Relaxed surfaces of YHf3Ir2 (Fd-3m)

Miller indices refer to the conventional cell with roughly a = 12.6 Å. A slab's termination, or an adsorbate's site, needn't be the most stable one. Unless it was free, the lattice is the bulk crystal's, which may come from another functional.

A (111) slab (24 Hf, 16 Ir and 8 Y atoms), relaxed in r2SCAN with the first 20 atoms held:
48
Lattice="8.9236 0 0 -4.4618 7.7281 0 0 0 28.4952" pbc="T T F"
Hf -0.597 2.231 11.716
Hf 5.059 2.231 11.716
Hf 2.231 7.129 11.716
Ir 2.231 1.707 13.263
Ir 0.363 4.942 13.263
Ir 4.099 4.942 13.263
Hf -2.231 4.553 13.538
Hf -3.865 7.383 13.538
Hf -0.597 7.383 13.538
Ir 6.693 1.288 13.559
Y 0 2.576 14.936
Y 4.462 2.576 14.936
Y 2.231 6.44 14.936
Hf 2.231 0.599 16.334
Ir 2.231 3.864 16.313
Hf -0.597 5.497 16.334
Hf 5.059 5.497 16.334
Ir 4.825 0.21 16.609
Ir 8.561 0.21 16.609
Ir 6.693 3.445 16.609
Y 2.231 1.398 7.653
Y 0.095 5.097 7.653
Y 4.367 5.097 7.653
Ir -2.231 6.44 8.921
Hf 4.932 0.271 9.215
Hf 8.454 0.271 9.215
Hf 6.693 3.321 9.215
Ir 0.311 2.756 9.265
Ir 4.151 2.756 9.265
Ir 2.231 6.081 9.265
Hf 2.231 0.597 10.864
Hf -0.599 5.498 10.864
Hf 5.061 5.498 10.864
Y 2.231 3.864 11.159
Hf 0.609 2.928 18.136
Hf 3.853 2.928 18.136
Hf 2.231 5.737 18.136
Y 6.693 1.288 18.414
Hf -2.231 4.471 19.126
Hf -3.936 7.424 19.126
Hf -0.526 7.424 19.126
Ir -0.444 2.32 20.376
Ir 4.906 2.32 20.376
Ir 2.231 6.953 20.376
Hf 2.231 1.948 20.66
Hf 0.572 4.822 20.66
Hf 3.89 4.822 20.66
Ir -2.231 6.44 20.806

A (110) slab (36 Hf, 24 Ir and 12 Y atoms), relaxed in r2SCAN with the first 38 atoms held:
72
Lattice="8.9236 0 0 0 12.6199 0 0 0 29.4113" pbc="T T F"
Hf 0.597 4.732 11.878
Hf 3.865 4.732 11.878
Hf 5.059 7.887 11.878
Hf 8.327 7.887 11.878
Ir 6.693 0.257 12.112
Ir 2.231 12.363 12.112
Y 6.693 3.155 12.475
Y 2.231 9.465 12.475
Ir 6.693 6.053 12.838
Ir 2.231 6.567 12.838
Hf 0.597 1.577 13.072
Hf 3.865 1.577 13.072
Hf 5.059 11.042 13.072
Hf 8.327 11.042 13.072
Hf 6.693 0.733 14.706
Ir 4.825 3.412 14.706
Ir 8.561 3.412 14.706
Hf 2.231 3.888 14.706
Y 0 6.31 14.706
Y 4.462 6.31 14.706
Hf 6.693 8.732 14.706
Ir 0.363 9.208 14.706
Ir 4.099 9.208 14.706
Hf 2.231 11.887 14.706
Hf 0.597 1.577 16.339
Hf 3.865 1.577 16.339
Hf 5.059 11.042 16.339
Hf 8.327 11.042 16.339
Ir 6.693 6.053 16.574
Ir 2.231 6.567 16.574
Y 6.693 3.155 16.937
Y 2.231 9.465 16.937
Ir 6.693 0.257 17.299
Ir 2.231 12.363 17.299
Hf 0.597 4.732 17.534
Hf 3.865 4.732 17.534
Hf 5.059 7.887 17.534
Hf 8.327 7.887 17.534
Ir 6.693 5.797 7.791
Ir 2.231 6.823 7.791
Y 6.693 2.916 8.1
Y 2.231 9.704 8.1
Hf 0.524 4.893 8.677
Hf 3.938 4.893 8.677
Hf 4.986 7.727 8.677
Hf 8.4 7.727 8.677
Y 0 0 10.167
Y 4.462 0 10.167
Ir 4.81 2.943 10.172
Ir 8.576 2.943 10.172
Ir 0.348 9.677 10.172
Ir 4.114 9.677 10.172
Hf 6.693 5.495 10.271
Hf 2.231 7.125 10.271
Hf 2.231 2.537 10.387
Hf 6.693 10.082 10.387
Hf 2.231 2.577 18.995
Hf 6.693 10.043 18.995
Ir 4.862 2.977 19.127
Ir 8.524 2.977 19.127
Ir 0.4 9.643 19.127
Ir 4.062 9.643 19.127
Hf 6.693 5.4 19.164
Hf 2.231 7.22 19.164
Y 0 0 19.252
Y 4.462 0 19.252
Hf 0.573 4.872 20.722
Hf 3.889 4.872 20.722
Hf 5.035 7.748 20.722
Hf 8.351 7.748 20.722
Ir 6.693 5.942 21.593
Ir 2.231 6.678 21.593

A (111) slab (48 Hf, 32 Ir and 16 Y atoms), relaxed in r2SCAN with the first 34 atoms held:
96
Lattice="8.9236 0 0 0 15.4561 0 0 0 29.8722" pbc="T T F"
Ir 6.693 1.707 13.263
Ir 4.825 4.942 13.263
Ir 8.561 4.942 13.263
Ir 2.231 9.435 13.263
Ir 0.363 12.671 13.263
Ir 4.099 12.671 13.263
Hf 2.231 4.553 13.538
Hf 0.597 7.383 13.538
Hf 3.865 7.383 13.538
Hf 6.693 12.282 13.538
Hf 5.059 15.111 13.538
Hf 8.327 15.111 13.538
Ir 2.231 1.288 13.559
Ir 6.693 9.016 13.559
Y 0 2.576 14.936
Y 4.462 2.576 14.936
Y 6.693 6.44 14.936
Y 0 10.304 14.936
Y 4.462 10.304 14.936
Y 2.231 14.168 14.936
Hf 6.693 0.599 16.334
Ir 6.693 3.864 16.313
Hf 0.597 5.497 16.334
Hf 3.865 5.497 16.334
Hf 2.231 8.327 16.334
Ir 2.231 11.592 16.313
Hf 5.059 13.225 16.334
Hf 8.327 13.225 16.334
Ir 0.363 0.21 16.609
Ir 4.099 0.21 16.609
Ir 2.231 3.445 16.609
Ir 4.825 7.938 16.609
Ir 8.561 7.938 16.609
Ir 6.693 11.173 16.609
Y 4.543 5.07 7.746
Y 8.843 5.07 7.746
Y 2.231 9.331 7.754
Ir 2.231 6.594 8.928
Hf 6.693 11.234 9.143
Ir 6.693 14.09 9.063
Hf 0.558 0.244 9.158
Hf 3.904 0.244 9.158
Hf 2.231 3.059 9.31
Ir 6.693 6.115 9.267
Hf 4.943 8.06 9.255
Hf 8.443 8.06 9.255
Ir 4.864 2.649 9.415
Ir 8.521 2.649 9.415
Ir 0.311 10.63 9.428
Ir 4.151 10.63 9.428
Ir 2.231 13.607 9.483
Hf 6.693 0.669 10.749
Hf 4.975 13.23 10.804
Hf 8.41 13.23 10.804
Hf 0.631 5.501 10.858
Hf 3.83 5.501 10.858
Hf 2.231 8.339 10.868
Y 6.693 3.912 11.195
Y 2.231 11.554 11.366
Hf 5.075 9.995 11.75
Hf 8.311 9.995 11.75
Hf 2.231 14.878 11.721
Hf 0.567 2.22 11.776
Hf 3.895 2.22 11.776
Hf 6.693 7.099 11.766
Hf 5.08 2.917 18.137
Hf 8.305 2.917 18.137
Hf 6.693 5.768 18.117
Hf 0.551 10.646 18.113
Hf 3.911 10.646 18.113
Hf 2.231 13.496 18.118
Y 2.231 1.314 18.367
Y 6.693 9.013 18.824
Hf 0.589 7.302 18.991
Hf 3.873 7.302 18.991
Hf 6.693 12.329 18.99
Hf 2.231 4.46 19.105
Hf 4.995 15.218 19.085
Hf 8.39 15.218 19.085
Ir 2.231 14.777 20.341
Ir 0.408 2.148 20.368
Ir 4.054 2.148 20.368
Ir 6.693 6.687 20.631
Hf 2.231 9.5 20.604
Ir 4.734 10.227 20.638
Ir 8.651 10.227 20.638
Hf 0.458 12.727 20.627
Hf 4.004 12.727 20.627
Hf 6.693 1.841 20.695
Hf 4.973 4.748 20.661
Hf 8.412 4.748 20.661
Ir 6.693 14.134 20.833
Ir 2.231 6.549 20.887
Y 4.588 7.797 22.183
Y 8.797 7.797 22.183
Y 6.693 11.453 22.21

A (221) slab (60 Hf, 40 Ir and 20 Y atoms), relaxed in r2SCAN with the first 67 atoms held:
120
Lattice="8.9236 0 0 0 26.7708 0 0 0 29.3993" pbc="T T F"
Y 6.693 3.718 11.857
Hf 0.597 5.404 11.894
Hf 3.865 5.404 11.894
Y 6.693 17.104 11.857
Ir 0.363 23.554 11.942
Ir 4.099 23.554 11.942
Hf 6.693 23.105 12.101
Ir 6.693 14.25 12.481
Hf 2.231 8.128 12.664
Ir 2.231 13.766 12.652
Hf 0.597 15.815 12.945
Hf 3.865 15.815 12.945
Y 0 20.822 12.908
Y 4.462 20.822 12.908
Hf 5.059 25.828 12.871
Hf 8.327 25.828 12.871
Ir 6.693 1.107 13.165
Hf 6.693 6.745 13.153
Ir 2.231 0.623 13.336
Hf 2.231 18.538 13.716
Hf 5.059 9.468 13.923
Hf 8.327 9.468 13.923
Ir 4.825 18.089 13.874
Ir 8.561 18.089 13.874
Ir 4.825 4.22 14.045
Ir 8.561 4.22 14.045
Y 2.231 11.154 13.96
Hf 5.059 12.841 13.997
Hf 8.327 12.841 13.997
Y 2.231 24.54 13.96
Hf 2.231 3.771 14.204
Ir 2.231 21.686 14.584
Hf 6.693 15.564 14.767
Ir 6.693 21.202 14.755
Y 0 1.487 15.012
Y 4.462 1.487 15.012
Hf 0.597 6.494 14.975
Hf 3.865 6.494 14.975
Hf 5.059 23.252 15.049
Hf 8.327 23.252 15.049
Ir 2.231 8.543 15.268
Hf 2.231 14.181 15.256
Ir 6.693 8.059 15.439
Hf 6.693 25.975 15.819
Hf 0.597 16.905 16.026
Hf 3.865 16.905 16.026
Ir 0.363 25.525 15.978
Ir 4.099 25.525 15.978
Y 6.693 5.205 16.063
Ir 0.363 11.656 16.149
Ir 4.099 11.656 16.149
Y 6.693 18.591 16.063
Hf 0.597 20.277 16.1
Hf 3.865 20.277 16.1
Hf 6.693 11.207 16.308
Ir 6.693 2.352 16.687
Ir 2.231 1.868 16.858
Hf 2.231 23 16.871
Y 0 8.924 17.115
Y 4.462 8.924 17.115
Hf 5.059 13.93 17.078
Hf 8.327 13.93 17.078
Hf 0.597 3.917 17.152
Hf 3.865 3.917 17.152
Ir 6.693 15.979 17.372
Hf 6.693 21.618 17.359
Ir 2.231 15.495 17.543
Y 6.693 2.388 7.72
Ir 6.693 26.328 8.364
Y 4.55 5.84 8.709
Y 8.835 5.84 8.709
Ir 2.231 25.521 8.683
Hf 0.53 0.736 8.938
Hf 3.932 0.736 8.938
Ir 4.789 3.128 9.641
Ir 8.597 3.128 9.641
Hf 2.231 3.636 9.73
Y 2.231 9.765 9.795
Hf 5.021 24.792 9.82
Hf 8.364 24.792 9.82
Ir 2.231 6.845 10.282
Ir 6.693 6.365 10.526
Hf 6.693 0.702 10.581
Y 0.06 13.333 10.827
Y 4.401 13.333 10.827
Hf 4.936 8.254 10.977
Hf 8.45 8.254 10.977
Hf 2.231 25.844 11.142
Ir 0.328 10.634 11.735
Ir 4.134 10.634 11.735
Hf 6.693 11.153 11.816
Hf 0.593 1.985 11.875
Hf 3.868 1.985 11.875
Hf 2.231 6.491 17.775
Y 2.231 26.056 17.926
Hf 5.087 0.914 18.181
Hf 8.299 0.914 18.181
Ir 4.787 6.135 18.205
Ir 8.598 6.135 18.205
Ir 4.876 19.19 18.157
Ir 8.51 19.19 18.157
Hf 4.973 24.348 18.246
Hf 8.412 24.348 18.246
Hf 2.231 18.617 18.252
Hf 6.693 3.648 18.934
Hf 0.569 21.458 19.047
Hf 3.893 21.458 19.047
Ir 2.231 23.623 19.343
Hf 2.231 1.956 19.523
Ir 6.693 22.976 19.601
Ir 0.45 26.363 20.109
Ir 4.012 26.363 20.109
Hf 0.517 4.646 20.225
Hf 3.945 4.646 20.225
Y 6.693 6.744 20.164
Hf 6.693 25.98 20.344
Hf 5.037 1.927 21.134
Hf 8.348 1.927 21.134
Ir 6.693 4.031 21.394
Ir 2.231 3.239 21.636

A (111) slab (48 Hf, 32 Ir and 16 Y atoms), relaxed in r2SCAN with the first 34 atoms held:
96
Lattice="8.9236 0 0 0 15.4561 0 0 0 29.8722" pbc="T T F"
Ir 6.693 1.707 13.263
Ir 4.825 4.942 13.263
Ir 8.561 4.942 13.263
Ir 2.231 9.435 13.263
Ir 0.363 12.671 13.263
Ir 4.099 12.671 13.263
Hf 2.231 4.553 13.538
Hf 0.597 7.383 13.538
Hf 3.865 7.383 13.538
Hf 6.693 12.282 13.538
Hf 5.059 15.111 13.538
Hf 8.327 15.111 13.538
Ir 2.231 1.288 13.559
Ir 6.693 9.016 13.559
Y 0 2.576 14.936
Y 4.462 2.576 14.936
Y 6.693 6.44 14.936
Y 0 10.304 14.936
Y 4.462 10.304 14.936
Y 2.231 14.168 14.936
Hf 6.693 0.599 16.334
Ir 6.693 3.864 16.313
Hf 0.597 5.497 16.334
Hf 3.865 5.497 16.334
Hf 2.231 8.327 16.334
Ir 2.231 11.592 16.313
Hf 5.059 13.225 16.334
Hf 8.327 13.225 16.334
Ir 0.363 0.21 16.609
Ir 4.099 0.21 16.609
Ir 2.231 3.445 16.609
Ir 4.825 7.938 16.609
Ir 8.561 7.938 16.609
Ir 6.693 11.173 16.609
Y 6.742 1.491 7.704
Y 4.741 5.064 7.717
Y 0.37 12.714 7.737
Ir 6.984 14.288 8.948
Ir 2.31 6.414 9.025
Hf 8.522 7.989 9.073
Hf 3.994 0.208 9.215
Ir 4.686 2.694 9.194
Hf 2.194 3.467 9.194
Hf 6.745 10.895 9.236
Hf 0.461 0.237 9.314
Hf 4.999 8.073 9.272
Ir 8.62 2.786 9.4
Ir 6.743 6.122 9.401
Ir 0.433 10.451 9.438
Ir 4.126 10.763 9.48
Ir 2.333 13.673 9.468
Hf 5.028 13.116 10.726
Hf 0.509 5.528 10.821
Hf 2.193 8.38 10.812
Hf 6.65 0.547 10.887
Hf 3.825 5.548 10.89
Hf 8.32 13.155 10.851
Y 6.607 3.835 11.137
Y 2.198 11.575 11.379
Hf 3.832 2.232 11.722
Hf 5.042 9.963 11.748
Hf 0.531 2.269 11.785
Hf 6.682 7.107 11.776
Hf 8.31 9.918 11.753
Hf 2.237 14.818 11.796
Hf 4.993 2.883 18.087
Hf 8.293 2.92 18.15
Hf 6.699 5.79 18.076
Hf 0.581 10.646 18.124
Hf 3.848 10.69 18.119
Hf 2.22 13.501 18.096
Y 6.659 9.033 18.493
Y 2.145 1.317 18.736
Hf 2.188 4.605 18.985
Hf 3.859 7.453 19.021
Hf 8.287 15.06 18.982
Hf 0.567 7.492 19.147
Hf 6.655 12.229 19.06
Hf 4.97 15.08 19.051
Ir 6.795 6.935 20.405
Ir 8.588 9.845 20.392
Ir 4.895 10.158 20.434
Ir 4.159 2.366 20.472
Ir 2.281 14.486 20.471
Hf 4.923 4.915 20.558
Hf 2.283 9.713 20.636
Hf 0.537 12.535 20.601
Hf 6.656 1.685 20.678
Ir 0.224 2.458 20.678
Hf 8.455 4.944 20.657
Hf 4.06 12.619 20.799
Ir 6.772 14.194 20.847
Ir 2.522 6.32 20.924
Y 4.832 7.894 22.135
Y 0.279 0.088 22.155
Y 2.28 3.661 22.168

A (331) slab (48 Hf, 32 Ir and 16 Y atoms), relaxed in r2SCAN with the first 48 atoms held:
96
Lattice="8.9236 0 0 4.4618 19.4485 0 0 0 29.4643" pbc="T T F"
Hf 5.059 12.42 11.9
Hf 8.327 12.42 11.9
Hf 3.865 6.005 12.186
Hf 9.521 6.005 12.186
Hf 11.154 18.115 12.237
Ir 4.825 17.651 12.346
Ir 8.561 17.651 12.346
Ir 2.231 8.01 12.699
Ir 6.693 7.511 12.817
Hf 6.693 15.044 12.961
Y 6.693 4.606 13.129
Hf 11.154 13.617 13.297
Ir 6.693 1.702 13.44
Ir 2.231 1.202 13.558
Ir 4.099 11.01 13.911
Ir 9.287 11.01 13.911
Hf 6.693 10.546 14.021
Hf 3.865 3.208 14.072
Hf 9.521 3.208 14.072
Hf 3.865 16.241 14.357
Hf 9.521 16.241 14.357
Y 4.462 8.189 14.576
Y 8.924 8.189 14.576
Y 6.693 17.913 14.576
Hf 5.059 0.137 14.796
Hf 8.327 0.137 14.796
Hf 2.231 5.832 15.132
Hf 5.059 13.17 15.081
Hf 8.327 13.17 15.081
Ir 4.825 5.368 15.241
Ir 8.561 5.368 15.241
Ir 6.693 15.175 15.595
Ir 11.154 14.676 15.712
Hf 6.693 2.761 15.856
Y 11.154 11.771 16.024
Hf 2.231 1.334 16.192
Ir 2.231 8.867 16.336
Ir 6.693 8.368 16.453
Ir 4.825 18.175 16.807
Ir 8.561 18.175 16.807
Hf 11.154 17.711 16.916
Hf 5.059 10.373 16.967
Hf 8.327 10.373 16.967
Hf 3.865 3.957 17.252
Hf 9.521 3.957 17.252
Y 6.693 5.63 17.472
Y 4.462 15.354 17.472
Y 8.924 15.354 17.472
Ir 2.429 7.092 7.785
Ir 7.019 6.241 7.942
Hf 5.007 8.193 8.378
Hf 8.359 8.404 8.468
Y 3.974 13.023 8.783
Y 6.725 3.467 8.888
Hf 9.47 5.563 9.013
Hf 3.875 5.451 9.109
Ir 4.054 10.353 9.52
Hf 6.649 10.947 9.568
Ir 9.309 10.608 9.679
Hf 2.224 8.134 10.039
Hf 6.688 6.423 10.425
Ir 6.485 13.989 10.539
Ir 11 13.49 10.744
Ir 4.831 3.867 10.947
Ir 8.606 3.908 10.896
Hf 9.284 15.398 11.201
Hf 2.239 3.531 11.275
Hf 3.997 15.337 11.261
Hf 5.074 9.041 11.516
Hf 8.325 9.084 11.512
Y 4.447 1.033 11.58
Y 8.938 1.049 11.576
Y 11.192 10.796 11.744
Hf 3.853 7.331 17.624
Hf 9.539 7.335 17.666
Hf 8.447 1.033 17.849
Hf 4.935 0.997 17.865
Hf 6.677 12.779 17.947
Ir 9.33 12.444 18.121
Ir 4.055 12.396 18.192
Ir 6.622 2.925 18.417
Ir 2.026 2.287 18.638
Hf 11.142 10.173 18.711
Y 6.657 18.731 18.843
Hf 6.684 8.49 19.061
Hf 2.247 5.313 19.59
Ir 4.798 5.868 19.567
Ir 8.65 5.915 19.77
Hf 8.343 11.046 20.106
Hf 4.985 10.941 20.16
Y 8.695 3.163 20.369
Hf 3.887 8.105 20.617
Hf 9.433 8.25 20.731
Ir 2.405 10.114 21.195
Ir 6.932 9.274 21.419
Y 6.682 6.415 21.655

A (511) slab (60 Hf, 40 Ir and 20 Y atoms), relaxed in r2SCAN with the first 39 atoms held:
120
Lattice="8.9236 0 0 -4.4618 23.1842 0 0 0 26.9845" pbc="T T F"
Hf 0.597 8.012 11.434
Hf 3.865 8.012 11.434
Hf 2.231 10.963 11.391
Ir 6.693 3.585 11.554
Ir -0.363 15.526 11.653
Ir 4.825 15.526 11.653
Hf 6.693 6.21 11.802
Ir 2.231 3.445 12.048
Hf 0.597 21.751 12.041
Hf 3.865 21.751 12.041
Y -2.231 17.603 12.507
Ir 6.693 8.576 12.966
Hf 0.597 13.455 12.973
Hf 3.865 13.455 12.973
Hf 2.231 5.811 13.213
Ir -0.363 19.68 13.362
Ir 4.825 19.68 13.362
Ir 2.231 8.437 13.46
Hf 6.693 1.058 13.623
Hf -0.597 4.009 13.581
Hf 5.059 4.009 13.581
Y 0 10.304 13.722
Y 4.462 10.304 13.722
Y -2.231 21.896 13.722
Hf 2.231 19.55 13.82
Hf 0.597 16.599 13.863
Hf 3.865 16.599 13.863
Ir -2.231 12.171 13.983
Ir 0.363 0.929 14.082
Ir 4.099 0.929 14.082
Hf -2.231 14.797 14.231
Hf -0.597 7.154 14.47
Hf 5.059 7.154 14.47
Ir 2.231 12.032 14.477
Y 2.231 3.005 14.936
Ir -2.231 17.163 15.395
Hf 0.597 22.041 15.402
Hf 3.865 22.041 15.402
Hf 2.231 14.398 15.642
Y 6.693 0.763 7.456
Hf -0.28 19.671 8.352
Hf 4.742 19.671 8.352
Ir 2.231 14.982 8.625
Y -0.233 16.437 8.616
Y 4.695 16.437 8.616
Y 6.693 4.546 8.669
Hf -2.231 11.998 8.693
Ir -0.361 2.232 8.843
Ir 4.822 2.232 8.843
Hf 0.729 9.522 8.759
Hf 3.733 9.522 8.759
Hf 2.231 6.772 8.856
Hf 2.231 2.55 9.037
Ir 2.231 18.358 9.017
Hf -4.058 22.836 9.132
Hf -0.404 22.836 9.132
Ir -0.366 6.987 9.258
Ir 4.828 6.987 9.258
Ir -2.231 14.458 9.267
Ir -2.231 18.315 9.379
Hf 2.231 20.956 9.463
Hf 0.466 13.479 9.787
Hf 3.996 13.479 9.787
Y 6.693 8.994 10.07
Ir 6.693 0.175 10.324
Ir -0.307 11.06 10.474
Ir 4.769 11.06 10.474
Hf 0.533 4.817 10.58
Hf 3.929 4.817 10.58
Hf -2.231 20.471 10.804
Ir -2.231 23.026 10.948
Hf 2.231 15.823 11.082
Hf 0.606 18.596 11.136
Hf 3.856 18.596 11.136
Y 0.068 1.718 11.461
Y 4.394 1.718 11.461
Y -2.231 13.03 11.52
Ir 0.456 5.173 15.922
Ir 4.005 5.173 15.922
Y 2.231 7.71 15.95
Hf -0.596 12.716 15.957
Hf 5.058 12.716 15.957
Ir 2.231 17.16 16.016
Y -0.434 19.125 15.973
Y 4.895 19.125 15.973
Hf 6.693 9.704 16.213
Hf 2.231 0.112 16.314
Hf 5.035 1.979 16.293
Hf 8.35 1.979 16.293
Hf 6.693 4.724 16.398
Hf -0.371 15.987 16.913
Hf 4.832 15.987 16.913
Ir 2.231 20.192 16.964
Ir 0.29 9.508 17.142
Ir 4.171 9.508 17.142
Y 2.231 11.568 17.328
Hf -0.448 7.032 17.708
Hf 4.909 7.032 17.708
Ir -2.231 20.972 17.724
Ir 2.231 2.122 17.922
Hf 2.231 22.914 17.882
Ir 2.231 6.062 18.14
Ir 0.4 13.678 18.14
Ir 4.062 13.678 18.14
Ir 0.696 18.03 18.234
Ir 3.766 18.03 18.234
Ir 6.693 2.342 18.28
Hf -2.231 18.291 18.421
Hf -2.231 13.937 18.493
Hf -0.726 11.245 18.696
Hf 5.188 11.245 18.696
Hf 0.201 20.58 18.67
Hf 4.261 20.58 18.67
Hf 0.51 0.44 18.766
Hf 3.952 0.44 18.766
Y 0.241 4.002 18.842
Y 4.221 4.002 18.842
Hf 2.231 8.492 18.84
Ir 6.693 5.512 18.856
Y 2.231 15.812 19.136

A (311) slab (36 Hf, 24 Ir and 12 Y atoms), relaxed in r2SCAN with the first 26 atoms held:
72
Lattice="8.9236 0 0 -4.4618 14.7981 0 0 0 26.427" pbc="T T F"
Hf 2.231 11.795 11.167
Y -2.231 14.125 11.455
Hf 6.693 1.658 11.743
Hf 2.231 6.414 12.118
Ir 0.363 1.455 12.174
Ir 4.099 1.455 12.174
Hf -0.597 4.576 12.185
Hf 5.059 4.576 12.185
Ir -2.231 9.182 12.329
Ir 2.231 8.963 12.793
Hf 0.597 13.993 13.137
Hf 3.865 13.993 13.137
Y 2.231 3.363 13.358
Y 0 10.762 13.358
Y 4.462 10.762 13.358
Hf -0.597 7.532 13.579
Hf 5.059 7.532 13.579
Ir -2.231 12.561 13.922
Ir 2.231 12.342 14.386
Hf -0.597 2.151 14.53
Hf 5.059 2.151 14.53
Ir 0.363 5.272 14.541
Ir 4.099 5.272 14.541
Hf 2.231 0.313 14.597
Hf 6.693 5.069 14.972
Y 2.231 7.399 15.26
Y 6.693 6.215 7.584
Hf 2.231 8.197 8.027
Ir -0.309 8.217 8.418
Ir 4.771 8.217 8.418
Hf 0.712 10.847 8.401
Hf 3.749 10.847 8.401
Hf -2.231 12.913 8.606
Ir 2.231 0.496 9.039
Ir 6.693 1.357 9.133
Y 0.248 2.695 9.441
Y 4.213 2.695 9.441
Hf 0.47 5.959 9.536
Hf 3.992 5.959 9.536
Y -2.231 9.942 9.527
Ir 6.693 4.57 9.914
Hf 0.519 14.382 9.884
Hf 3.943 14.382 9.884
Ir -0.352 11.97 10.4
Ir 4.814 11.97 10.4
Ir 2.231 4.34 10.606
Hf 6.693 7.001 10.836
Hf 0.59 8.843 10.808
Hf 3.872 8.843 10.808
Hf -2.231 9.773 15.573
Hf -0.599 12.706 15.909
Hf 5.061 12.706 15.909
Hf 2.231 14.504 15.9
Ir 2.231 2.339 16.18
Ir 0.345 9.548 16.311
Ir 4.117 9.548 16.311
Ir 6.693 2.176 16.662
Hf -0.523 7.152 16.838
Hf 4.985 7.152 16.838
Y 2.231 11.528 17.119
Hf 0.381 0.799 17.194
Hf 4.081 0.799 17.194
Y 0.275 4.063 17.252
Y 4.187 4.063 17.252
Ir 6.693 5.378 17.59
Ir 2.231 6.246 17.684
Hf 2.231 8.622 18.124
Hf -0.707 10.702 18.31
Hf 5.169 10.702 18.31
Ir 0.328 13.227 18.278
Ir 4.134 13.227 18.278
Hf -2.231 13.35 18.597

A (211) slab (48 Hf, 32 Ir and 16 Y atoms), relaxed in r2SCAN with the first 42 atoms held:
96
Lattice="8.9236 0 0 0 21.8583 0 0 0 26.4423" pbc="T T F"
Hf 2.231 0.423 11.335
Hf 2.231 16.817 11.335
Hf 5.059 2.245 11.588
Hf 8.327 2.245 11.588
Hf 5.059 7.709 11.588
Hf 8.327 7.709 11.588
Ir 4.825 16.542 11.724
Ir 8.561 16.542 11.724
Y 0 10.929 11.933
Y 4.462 10.929 11.933
Ir 0.363 5.316 12.143
Ir 4.099 5.316 12.143
Hf 0.597 14.149 12.278
Hf 3.865 14.149 12.278
Hf 0.597 19.613 12.278
Hf 3.865 19.613 12.278
Hf 6.693 5.041 12.532
Hf 6.693 21.435 12.532
Ir 6.693 12.602 12.802
Ir 2.231 2.266 13.221
Y 2.231 7.286 13.221
Ir 2.231 12.306 13.221
Y 6.693 18.215 13.221
Ir 6.693 1.97 13.64
Hf 6.693 9.531 13.911
Hf 6.693 14.995 13.911
Hf 0.597 0.423 14.164
Hf 3.865 0.423 14.164
Hf 0.597 16.817 14.164
Hf 3.865 16.817 14.164
Ir 0.363 9.256 14.3
Ir 4.099 9.256 14.3
Y 0 3.643 14.509
Y 4.462 3.643 14.509
Ir 4.825 19.889 14.719
Ir 8.561 19.889 14.719
Hf 5.059 6.863 14.854
Hf 8.327 6.863 14.854
Hf 5.059 12.327 14.854
Hf 8.327 12.327 14.854
Hf 2.231 14.149 15.108
Hf 2.231 19.613 15.108
Ir 6.693 4.824 7.805
Y 6.693 11.87 7.754
Ir 2.231 16.803 8.68
Hf 6.693 2.383 8.865
Hf 6.693 7.406 8.862
Hf 0.218 9.705 9.095
Hf 4.244 9.705 9.095
Hf 0.724 14.787 9.203
Hf 3.737 14.787 9.203
Ir 0.387 2.014 9.278
Ir 4.075 2.014 9.278
Y 4.663 18.135 9.359
Y 8.723 18.135 9.359
Ir 4.729 12.341 9.508
Ir 8.657 12.341 9.508
Hf 5.062 4.942 9.745
Hf 8.323 4.942 9.745
Hf 4.857 21.419 9.862
Hf 8.529 21.419 9.862
Hf 2.231 6.827 10.069
Hf 2.231 12.272 10.091
Ir 2.231 19.923 10.187
Ir 6.693 9.512 10.264
Y 6.693 14.449 10.554
Ir 6.693 19.713 10.558
Y 2.231 3.666 10.699
Ir 2.231 9.241 10.723
Ir 2.231 5.211 15.825
Y 2.231 10.92 15.81
Ir 6.693 16.762 15.816
Y 6.693 21.847 15.851
Ir 6.693 5.006 16.114
Hf 2.231 2.308 16.344
Hf 2.231 7.656 16.408
Ir 2.231 16.447 16.388
Hf 4.93 14.978 16.548
Hf 8.455 14.978 16.548
Ir 4.785 2.036 16.689
Ir 8.6 2.036 16.689
Hf 5.064 9.6 16.697
Hf 8.321 9.6 16.697
Y 4.63 18.23 17.098
Y 8.756 18.23 17.098
Ir 0.327 12.583 17.232
Ir 4.135 12.583 17.232
Hf 0.75 21.592 17.228
Hf 3.712 21.592 17.228
Hf 0.131 4.757 17.353
Hf 4.331 4.757 17.353
Hf 6.693 7.132 17.529
Hf 6.693 12.118 17.667
Ir 2.231 19.574 17.776
Y 2.231 14.401 18.398
Ir 6.693 9.645 18.648
